Relaxed structures: amorphous Si68Ca25K7 oxide

A learned potential made each cell by melting and quenching, and DFT then relaxed it at 0 K.

A cell of the glass, with its volume free (Ca10K2O63Si26), relaxed in r2SCAN+rVV10:
101
Lattice="11.2554 0 0 0 11.2554 0 0 0 11.2554" pbc="T T T"
O 1.488 7.939 0.139
Si 0.867 9.418 0.335
O 5.335 7.224 0.416
O 7.911 9.37 0.435
O 10.503 9.433 0.531
Ca 8.962 0.239 0.739
Si 9.185 8.473 0.652
Ca 3.784 1.989 0.89
Ca 8.764 5.236 0.965
Si 2.77 4.778 1.091
O 9.12 3.035 1.205
O 1.944 3.436 1.214
O 4.331 4.353 1.161
Ca 5.716 9.403 1.27
O 4.013 10.911 1.346
O 1.496 10.084 1.635
Ca 0.27 2.22 1.894
O 7.117 0.344 2.089
O 2.59 6.036 2.186
O 9.263 7.832 2.165
Si 2.74 10.906 2.32
Ca 5.315 6.107 2.37
O 2.271 1.167 2.599
O 10.246 0.53 2.729
O 7.485 5.582 2.982
O 4.821 8.358 3.237
K 7.711 2.79 3.383
O 7.516 9.368 3.447
Si 8.904 8.538 3.6
Si 7.088 10.992 3.555
O 9.954 5.05 3.66
Si 2.448 6.306 3.766
O 2.975 10.294 3.823
O 0.441 3.12 3.99
Si 8.563 5.742 4.163
O 10.042 9.558 4.168
Si 9.923 11.205 4.154
O 3.86 5.603 4.307
O 2.499 7.818 4.335
Si 3.741 8.924 4.268
O 1.123 5.686 4.375
O 5.816 11.249 4.454
O 8.353 0.312 4.555
Si 11.234 4.509 4.622
O 8.83 7.297 4.629
Ca 1.822 1.668 4.819
O 10.869 0.547 5.405
O 8.163 4.956 5.518
Si 4.175 4.942 5.749
O 5.711 4.501 5.802
O 4.181 9.24 5.841
O 3.207 3.646 5.88
O 10.918 4.609 6.165
K 0.084 7.334 6.393
Ca 6.666 11.093 6.434
Si 6.997 5.119 6.635
O 6.646 6.708 6.874
Si 10.545 0.396 7.007
O 1.578 2.067 7.035
O 3.868 5.985 6.954
O 9.406 10.439 6.996
Si 2.768 3.031 7.373
Si 4.065 9.493 7.429
O 9.754 1.617 7.778
O 4.174 2.291 7.845
O 7.465 9.098 7.816
O 0.488 11.037 7.849
O 7.075 1.376 7.913
O 7.382 4.271 7.903
O 4.749 10.957 7.857
Ca 9.754 4.235 7.977
O 2.551 9.558 7.984
Si 6.509 7.772 8.071
O 5.001 8.386 8.128
O 9.259 6.379 8.184
O 2.649 4.294 8.422
Si 8.869 9.729 8.37
Si 3.511 5.686 8.526
Si 8.411 1.258 8.733
Si 4.27 0.994 8.836
Si 1.713 10.694 8.825
O 2.674 6.972 9.036
O 9.915 8.727 9.02
O 2.734 0.611 9.24
Si 9.924 7.105 9.39
O 8.643 11 9.371
O 4.848 5.492 9.451
O 0.224 6.665 9.506
O 6.823 7.208 9.524
Ca 6.261 3.352 9.557
O 8.358 2.242 10.023
O 5.032 1.454 10.157
O 1.124 10.164 10.199
O 10.013 4.256 10.297
Si 1.63 6.781 10.279
Si 5.93 6.262 10.532
Si 9.692 2.835 10.943
O 10.675 1.573 11.038
O 2.223 5.484 10.983
O 9.357 7.14 10.957
O 6.838 5.055 11.073

A cell of the glass, with its volume free (Ca9K4O63Si26), relaxed in r2SCAN+rVV10:
102
Lattice="11.6345 0 0 0 11.6345 0 0 0 11.6345" pbc="T T T"
O 3.015 0.272 0.143
O 10.252 7.411 0.138
Ca 8.926 3.974 0.258
Si 8.66 6.883 0.401
Ca 4.558 8.292 0.445
Si 7.483 9.788 0.406
O 5.926 10.102 0.372
Si 1.99 10.695 0.478
O 7.688 8.176 0.564
O 1.711 4.325 0.658
O 3.595 6.203 0.824
O 5.67 1.869 1.016
O 2.881 9.498 1.013
O 1.476 2.064 1.455
O 10.844 3.594 1.451
Si 0.766 3.501 1.683
O 8.699 5.96 1.733
O 8.213 10.522 1.655
O 0.943 11.113 1.704
Ca 4.549 11.313 1.702
O 8.104 2.778 2.025
Si 6.542 2.522 2.33
Si 1.453 0.821 2.543
O 5.001 8.222 2.685
Ca 4.685 5.876 2.837
O 5.889 3.882 2.891
K 10.931 6.816 2.878
O 2.913 0.54 3.111
O 1.05 3.929 3.231
Si 8.508 10.051 3.179
O 6.415 1.199 3.392
Ca 10.042 2.478 3.391
O 9.822 9.184 3.358
O 0.187 1.081 3.503
Ca 7.818 5.107 3.633
O 7.164 9.409 3.813
Ca 11.45 10.522 3.898
O 8.773 11.548 3.916
Si 5.944 8.327 3.979
O 2.923 5.619 4.06
O 6.416 6.804 4.284
Si 7.645 0.96 4.507
Si 1.942 4.47 4.46
O 9.909 4.749 4.589
O 8.281 2.361 4.872
K 4.309 1.016 5.047
O 5.054 9.093 5.208
O 2.72 3.235 5.261
O 0.799 5.029 5.538
O 0.901 9.431 5.515
O 11.151 2.725 5.703
Si 10.936 4.38 5.734
O 7.007 0.19 5.796
K 2.375 7.351 5.783
O 0.775 0.299 6.141
O 3.13 10.543 6.432
Si 4.511 9.661 6.608
Si 1.469 10.48 6.552
Si 0.197 1.674 6.761
Si 2.785 3.136 6.878
O 10.43 4.792 7.249
K 8.227 3.24 7.315
Si 6.733 0.043 7.377
O 3.982 2.218 7.441
O 1.448 2.452 7.43
O 5.531 10.606 7.445
O 3.047 4.594 7.508
O 4.192 8.368 7.514
O 10.725 1.443 7.911
O 6.321 1.515 7.899
O 1.083 10.269 8.118
O 5.824 4.057 8.293
O 7.979 11.317 8.343
Si 5.241 2.602 8.43
O 2.444 6.836 8.515
Si 10.91 4.748 8.807
Si 2.338 5.264 8.784
O 0.873 4.633 8.857
Si 3.652 7.883 8.963
Si 10.739 1.854 9.512
O 10.171 3.466 9.512
O 10.595 6.082 9.615
Si 1.237 9.553 9.557
O 0.123 8.376 9.652
O 2.794 9.056 9.677
Si 8.216 0.033 9.935
O 4.768 7.283 9.905
O 4.818 2.216 10.013
Ca 6.147 5.441 10.016
O 9.504 0.999 10.129
O 0.489 1.816 10.213
O 3.018 4.906 10.222
O 6.966 0.848 10.56
Si 11.342 7.144 10.601
O 8.319 10.269 10.711
O 8.138 5.964 10.834
O 0.991 10.48 10.83
Ca 2.465 2.182 10.957
O 6.895 3.504 10.992
Si 6.127 2.124 11.08
O 1.123 6.586 11.234
Si 2.395 5.622 11.62

A cell of the glass, with its volume free (Ca10K2O63Si26), relaxed in r2SCAN+rVV10:
101
Lattice="11.1677 0 0 0 11.1677 0 0 0 11.1677" pbc="T T T"
Si 4.312 5.319 0.076
O 1.703 2.719 0.178
Ca 1.042 7.268 0.287
Si 1.451 1.078 0.428
O 9.72 7.629 0.619
O 7.444 9.605 0.706
O 3.039 5.906 0.874
Si 8.828 10.493 0.875
O 2.753 0.423 0.988
O 8.45 0.889 1.03
O 5.524 4.912 1.1
O 8.098 5.708 1.269
O 0.204 1.049 1.493
O 10.937 5.478 1.476
Si 9.603 6.345 1.561
O 7.467 3.237 1.794
Si 6.931 4.781 1.947
Ca 3.407 9.61 1.867
Ca 1.475 4.257 1.987
K 4.65 1.832 2.183
Si 8.192 1.898 2.289
O 9.307 9.891 2.299
Ca 7.428 8.124 2.573
O 5.34 8.385 2.818
O 0.389 8.514 2.845
Si 11.03 1.301 3.037
O 9.62 2.114 3.045
Ca 4.325 6.276 3.11
O 3.252 4.136 3.173
O 9.348 6.818 3.164
O 7.189 1.195 3.329
O 2.762 7.855 3.261
O 6.552 5.291 3.403
Si 10.457 9.562 3.391
O 4.424 10.744 3.473
O 0.955 2.314 3.685
O 11.066 11.02 3.799
Si 1.416 7.919 4.086
Si 5.227 9.503 4.056
O 6.927 9.926 4.241
O 1.094 6.306 4.521
Si 7.39 0.278 4.681
Si 3.603 3.939 4.72
Si 9.149 7.296 4.71
O 9.672 8.888 4.662
O 4.62 2.631 4.751
O 7.612 7.307 5.069
Si 0.93 2.749 5.303
O 11.031 4.037 5.314
O 4.237 5.291 5.28
O 1.146 8.847 5.347
O 8.808 0.495 5.363
O 4.877 8.842 5.456
O 2.351 3.406 5.645
O 6.2 0.733 5.691
Si 0.196 5.603 5.691
Ca 6.438 5.39 5.801
O 9.998 6.458 5.773
Si 5.119 1.848 6.053
O 0.307 1.583 6.174
Ca 10.867 10.359 6.35
Ca 9.384 2.406 6.556
Ca 6.729 8.698 6.579
O 8.214 4.305 6.748
K 3.116 7.41 6.696
O 4.01 1.114 6.974
O 5.768 3.061 6.986
O 0.832 5.62 7.175
O 5.76 6.844 7.581
O 8.322 9.925 7.641
O 7.568 1.478 7.884
Si 8.463 4.789 8.273
Si 6.498 2.617 8.393
Si 8.168 0.086 8.489
Si 3.899 1.192 8.589
O 10.07 4.321 8.558
O 8.315 6.306 8.648
O 11.102 9.678 8.577
Si 0.236 5.293 8.69
O 9.663 0.687 8.873
O 2.695 2.2 8.941
O 4.207 8.438 8.923
Si 5.454 7.348 9.042
O 7.342 3.792 9.11
O 5.305 1.821 9.195
O 3.506 10.913 9.155
O 1.427 4.449 9.409
O 0.076 6.64 9.511
Ca 9.428 7.963 9.475
Si 10.76 10.841 9.588
O 6.673 8.328 9.671
O 7.166 10.94 9.756
Si 2.416 3.361 10
Si 3.641 9.536 9.994
O 0.796 0.515 10.225
O 5.01 6.303 10.174
O 3.837 3.975 10.457
Si 6.506 9.692 10.537
O 9.842 10.202 10.832
O 2.486 8.969 10.917
O 4.967 9.849 11

A cell of the glass, with its volume free (Ca9K2O62Si26), relaxed in r2SCAN+rVV10:
99
Lattice="11.2973 0 0 0 11.2973 0 0 0 11.2973" pbc="T T T"
O 0.859 5.069 0.006
O 3.395 5.966 0.127
Si 6.405 3.353 0.416
O 7.646 4.343 0.808
Si 9.205 3.828 0.876
Si 4.65 5.511 1.028
K 5.091 9.286 1.351
O 3.24 2.097 1.457
O 5.622 6.632 1.514
Si 9.818 0.81 1.559
O 9.038 2.394 1.603
O 5.877 2.598 1.786
O 9.888 4.959 1.837
O 8.587 8.56 1.826
Ca 1.874 0.241 1.905
O 8.281 0.09 1.98
O 11.268 1.58 2.099
O 4.052 4.523 2.214
O 10.442 10.535 2.16
Si 4.293 2.856 2.391
Ca 7.515 6.611 2.517
Si 8.946 9.945 2.525
O 2.638 9.588 2.632
O 2.097 6.756 2.932
Si 10.194 4.895 3.442
Ca 7.636 1.847 3.48
Si 2.548 8.28 3.476
Si 11.095 2.049 3.671
O 11.174 3.676 3.783
O 4.246 2.687 3.962
O 10.905 6.25 3.973
O 8.706 4.834 4.069
O 8.526 9.839 4.109
O 9.757 1.447 4.241
O 4.018 7.87 4.152
O 1.251 1.532 4.3
Si 1.177 6.548 4.305
O 6.323 5.706 4.352
O 6.465 0.316 4.629
Ca 4.107 5.072 4.593
O 1.37 8.165 4.698
O 6.251 8.987 5
Si 7.239 10.289 5.02
O 6.887 3.181 5.115
Si 7.356 4.699 5.06
O 1.856 5.584 5.376
Si 4.733 8.612 5.399
O 3.874 9.946 5.73
Si 1.475 1.118 5.842
Ca 5.15 1.886 5.799
K 10.484 9.294 5.936
O 1.222 10.801 6.022
O 3.008 0.96 6.452
O 7.85 5.187 6.536
O 7.919 10.413 6.491
O 4.711 7.567 6.641
O 0.552 2.1 6.746
O 4.078 3.988 6.651
Si 2.743 10.562 6.73
O 9.74 0.642 7.477
Ca 1.943 5.105 7.559
Si 8.27 0.045 7.753
Si 10.722 1.856 7.901
O 7.238 1.283 8.021
Si 7.253 5.442 8.008
O 9.886 3.226 8.066
O 6.859 7.004 8.109
Si 5.405 7.707 8.117
O 2.638 9.898 8.122
Si 4.53 3.792 8.19
O 5.981 4.531 8.401
O 5.664 9.267 8.419
O 4.932 2.199 8.488
O 11.125 5.337 8.938
O 8.063 10.349 9.018
O 3.255 4.135 9.1
O 8.451 5.207 9.068
O 4.461 6.888 9.125
Si 9.821 4.378 9.2
O 0.181 1.532 9.279
Si 6.174 1.498 9.256
O 1.897 6.763 9.458
O 10.785 10.216 9.529
Si 6.557 9.924 9.624
O 5.801 0.065 9.896
Ca 1.494 9.281 9.907
Si 11.217 0.253 10.302
Si 0.499 6.199 10.272
Si 3.329 7.111 10.271
O 6.778 2.397 10.471
O 10.948 7.504 10.583
O 9.814 3.741 10.692
O 6.91 8.997 10.83
Ca 9.254 8.957 10.79
O 3.325 8.546 10.894
O 1.277 0 11.114
O 9.942 0.656 11.242
Ca 2.465 3.656 11.164
O 5.22 4.346 11.282

A cell of the glass, with its volume free (Ca9K4O61Si25), relaxed in r2SCAN+rVV10:
99
Lattice="11.4168 0 0 0 11.4168 0 0 0 11.4168" pbc="T T T"
Si 2.724 9.951 0.046
O 10.253 5.765 0.082
Si 3.398 1.416 0.272
O 6.882 5.644 0.313
O 1.149 10.249 0.278
O 4.836 2.13 0.442
Ca 10.948 3.609 0.444
Ca 6.589 10.177 0.378
O 3.554 11.249 0.61
O 7.215 1.108 0.926
O 2.351 4.848 0.929
O 3.028 8.619 0.911
O 0.037 7.912 1.077
O 2.349 2.202 1.22
O 4.795 6.789 1.205
Si 0.326 9.515 1.458
Si 6.24 6.132 1.677
O 10.348 10.194 1.722
Si 2.357 3.642 2.036
Ca 9.23 8.248 2.004
Si 3.988 7.968 2.053
O 10.243 2.244 2.178
O 7.121 7.441 2.272
O 5.13 9.174 2.264
Ca 8.938 0.375 2.376
O 0.819 3.746 2.602
O 7.578 9.933 2.591
O 1.198 9.403 2.83
K 5.793 2.597 2.93
O 6.119 5.231 3.014
O 3.478 3.73 3.122
Si 6.525 8.835 3.079
Si 11.289 2.599 3.33
O 3.484 7.388 3.434
O 0.896 1.384 3.777
O 9.696 7.206 4.114
Ca 4.153 5.39 4.318
Si 0.796 9.479 4.377
Ca 7.56 6.403 4.492
O 9.087 0.717 4.627
O 6.36 8.352 4.564
O 10.726 10.079 4.582
O 10.632 3.309 4.651
O 1.853 10.555 5.047
O 0.74 8.011 5.105
Si 1.375 0.722 5.193
Si 10.741 7.165 5.317
Si 10.093 11.285 5.497
O 2.62 1.527 5.834
O 11.103 5.655 5.773
K 4.326 9.159 5.85
O 1.465 3.849 5.906
Si 11.283 4.066 5.932
O 7.234 4.691 6.031
O 0.013 0.689 6.079
O 4.116 3.892 6.119
K 7.597 2.169 6.171
Si 2.799 3.065 6.401
O 7.461 7.161 6.741
O 10.146 7.798 6.733
O 9.48 10.575 6.827
O 10.624 3.517 7.305
Si 7.335 5.578 7.331
Si 8.852 7.395 7.592
O 5.585 1.626 7.779
O 2.691 2.959 8.05
O 8.863 5.799 8.092
O 9.354 1.395 8.157
K 1.394 8.041 8.227
O 4.849 10.503 8.225
O 7.383 11.114 8.21
Si 8.981 11.233 8.212
O 4.076 7.936 8.333
Si 5.9 0.293 8.553
Si 10.425 2.532 8.602
Ca 4.975 3.583 8.606
O 6.381 5.347 8.588
O 8.493 8.369 8.791
O 0.446 1.78 8.903
Si 4.376 9.248 9.179
Si 1.822 2.489 9.322
O 9.676 10.514 9.497
O 9.917 3.279 9.909
O 2.939 9.749 9.88
O 3.646 5.128 9.97
O 10.716 8.056 10.045
Si 9.347 8.997 10.032
Ca 5.267 6.682 10.144
O 5.926 0.452 10.205
O 2.829 1.549 10.167
O 1.379 3.792 10.223
Ca 8.207 4.745 10.216
O 6.748 2.998 10.266
O 5.399 8.953 10.39
O 1.282 6.421 10.552
Si 2.272 5.109 10.744
Si 6.33 1.761 11.164
Si 11.258 6.96 11.164
O 8.493 8.944 11.358

A cell of the glass, with its volume free (Ca10K2O63Si26), relaxed in r2SCAN+rVV10:
101
Lattice="11.4784 0 0 0 11.4784 0 0 0 11.4784" pbc="T T T"
O 8.954 6.596 0.131
Si 7.751 2.582 0.508
O 1.382 3.737 0.519
O 0.377 7.479 0.526
K 2.982 7.363 0.973
O 7.532 8.67 1.042
O 6.574 3.428 1.218
Si 6.266 5.036 1.208
O 8.596 1.737 1.591
Si 9.033 6.135 1.716
O 10.219 5.113 1.919
O 4.921 5.48 1.961
O 7.501 5.699 1.999
O 9.43 10.055 2.365
Ca 1.426 2.6 2.455
Si 8.329 8.831 2.45
O 9.267 7.494 2.652
O 3.343 3.521 2.774
Si 8.949 1.729 3.201
O 2.439 0.724 3.3
O 10.364 0.836 3.27
Si 4.151 4.819 3.269
O 0.485 10.311 3.43
Si 10.373 10.708 3.557
O 3.136 6.075 3.665
O 7.329 8.934 3.691
O 7.829 0.773 3.906
O 9.216 3.061 3.96
Ca 10.641 4.699 4.141
O 2.916 9.669 4.095
Si 1.87 10.938 4.065
Ca 4.252 2.015 4.165
O 5.111 4.361 4.446
O 0.659 6.512 4.502
O 0.977 3.36 4.649
Ca 10.466 7.874 4.841
Si 2.167 6.333 4.945
O 5.112 8.464 5.012
O 9.869 10.161 4.965
Si 6.616 9.081 5.152
O 9.242 6.078 5.256
Si 7.102 0.685 5.364
Si 3.618 8.93 5.362
O 6.454 10.676 5.427
O 6.017 1.802 5.573
O 1.607 11.353 5.671
O 2.748 7.628 5.814
K 10.779 1.583 5.95
Si 1.931 3.565 5.944
O 3.27 2.731 6.036
O 2.384 5.174 6.095
O 7.388 8.419 6.387
Ca 5.427 3.762 6.535
O 8.286 0.696 6.552
Si 8.791 5.331 6.59
O 3.609 9.967 6.615
O 9.972 4.14 6.776
O 7.271 4.981 6.881
O 10.673 8.319 7.093
Ca 9.044 9.812 7.062
Si 2.401 10.974 7.053
O 0.933 3.356 7.287
O 0.204 5.906 7.664
Si 11.239 4.332 7.81
O 3.014 0.713 7.929
O 9.122 6.335 7.925
O 1.36 10.216 8.04
Ca 6.768 6.928 8.111
Si 10.578 7.073 8.054
Si 8.174 0.931 8.185
Ca 2.569 6.479 8.366
O 6.582 1.037 8.474
O 8.874 2.328 8.607
O 4.785 5.664 8.763
O 8.908 11.166 8.869
O 10.661 4.048 9.321
O 5.837 3.349 9.412
Si 3.044 0.971 9.546
O 10.917 7.324 9.611
O 2.481 8.368 9.63
Si 1.762 9.777 9.581
Si 5.969 1.765 9.777
O 1.703 5.004 9.763
O 7.453 8.08 9.833
O 2.26 2.319 9.913
Si 9.746 2.809 9.909
Si 5.101 4.704 10.02
O 4.556 1.112 10.112
O 2.489 11.09 10.237
O 0.335 9.747 10.422
O 10.59 1.672 10.581
Si 2.271 3.79 10.658
O 3.861 4.163 10.909
Si 11.144 8.321 10.891
Ca 9.855 11.198 10.93
O 7.027 1.497 10.998
O 8.729 3.486 11.033
O 6.105 5.443 11.102
Si 8.259 8.036 11.165
O 9.64 8.958 11.15
Ca 11.349 5.34 11.342
